Relaxed surfaces of SnGa2S5 (Imm2)

Miller indices refer to the conventional cell with roughly a = 3.7 Å, b = 18.8 Å, c = 5.4 Å. A slab's termination, or an adsorbate's site, needn't be the most stable one. Unless it was free, the lattice is the bulk crystal's, which may come from another functional.

A (100) slab (12 Ga, 30 S and 6 Sn atoms), relaxed in r2SCAN+rVV10 with the first 16 atoms held:
48
Lattice="5.4014 0 0 0 18.5009 0 0 0 23.5109" pbc="T T F"
Sn 0.042 0 10.832
S 3.965 1.892 10.832
Ga 5.315 3.64 10.832
S 4.033 5.568 10.832
S 4.28 9.25 10.832
S 4.033 12.933 10.832
Ga 5.315 14.861 10.832
S 3.965 16.609 10.832
S 1.58 0 12.679
S 1.333 3.683 12.679
Ga 2.615 5.611 12.679
S 1.264 7.358 12.679
Sn 2.743 9.25 12.679
S 1.264 11.143 12.679
Ga 2.615 12.89 12.679
S 1.333 14.818 12.679
S 4.53 1.826 6.404
S 4.53 16.675 6.404
Sn 0.659 0 6.927
S 3.87 5.389 7.057
S 4.351 9.25 7.061
S 3.87 13.112 7.057
Ga 5.05 3.637 7.533
Ga 5.05 14.864 7.533
Sn 2.85 9.25 8.833
Ga 2.663 5.664 8.927
S 1.29 7.389 8.931
S 1.29 11.112 8.931
Ga 2.663 12.837 8.927
S 1.35 3.646 9.025
S 1.35 14.855 9.025
S 1.713 0 9.068
S 4.414 9.25 14.443
S 4.05 5.604 14.486
S 4.05 12.897 14.486
S 3.991 1.862 14.58
Ga 5.363 3.586 14.584
Ga 5.363 14.915 14.584
S 3.991 16.639 14.58
Sn 0.149 0 14.678
Ga 2.349 5.614 15.978
Ga 2.349 12.887 15.978
S 1.651 0 16.45
S 1.169 3.861 16.453
S 1.169 14.639 16.453
Sn 3.36 9.25 16.584
S 1.829 7.424 17.107
S 1.829 11.077 17.107

A (100) slab (18 Ga, 45 S and 9 Sn atoms), relaxed in r2SCAN+rVV10 with the first 24 atoms held:
72
Lattice="5.4014 0 0 0 18.5009 0 0 0 29.0495" pbc="T T F"
S 1.58 0 12.679
S 1.333 3.683 12.679
Ga 2.615 5.611 12.679
S 1.264 7.358 12.679
Sn 2.743 9.25 12.679
S 1.264 11.143 12.679
Ga 2.615 12.89 12.679
S 1.333 14.818 12.679
Sn 0.042 0 14.525
S 3.965 1.892 14.525
Ga 5.315 3.64 14.525
S 4.033 5.568 14.525
S 4.28 9.25 14.525
S 4.033 12.933 14.525
Ga 5.315 14.861 14.525
S 3.965 16.609 14.525
S 1.58 0 16.371
S 1.333 3.683 16.371
Ga 2.615 5.611 16.371
S 1.264 7.358 16.371
Sn 2.743 9.25 16.371
S 1.264 11.143 16.371
Ga 2.615 12.89 16.371
S 1.333 14.818 16.371
S 4.636 1.799 6.376
S 4.636 16.702 6.376
Sn 0.843 0 6.833
S 4.365 9.25 7.05
S 3.902 5.346 7.08
S 3.902 13.155 7.08
Ga 5.065 3.579 7.576
Ga 5.065 14.922 7.576
Sn 2.869 9.25 8.838
Ga 2.659 5.654 8.911
S 1.3 7.394 8.919
S 1.3 11.107 8.919
Ga 2.659 12.847 8.911
S 1.815 0 9.035
S 1.367 3.665 9.076
S 1.367 14.836 9.076
S 4.034 1.897 10.601
S 4.034 16.604 10.601
Sn 0.119 0 10.746
S 4.019 5.578 10.848
S 4.265 9.25 10.835
S 4.019 12.923 10.848
Ga 5.32 3.689 10.88
Ga 5.32 14.812 10.88
Ga 5.32 3.689 18.17
S 4.019 5.578 18.201
S 4.265 9.25 18.214
S 4.019 12.923 18.201
Ga 5.32 14.812 18.17
Sn 0.119 0 18.303
S 4.034 1.897 18.448
S 4.034 16.604 18.448
S 1.815 0 20.014
S 1.367 3.665 19.974
S 1.367 14.836 19.974
Ga 2.659 5.654 20.139
S 1.3 7.394 20.13
S 1.3 11.107 20.13
Ga 2.659 12.847 20.139
Sn 2.869 9.25 20.212
Ga 5.065 3.579 21.474
Ga 5.065 14.922 21.474
S 3.902 5.346 21.969
S 4.365 9.25 22
S 3.902 13.155 21.969
Sn 0.843 0 22.216
S 4.636 1.799 22.673
S 4.636 16.702 22.673
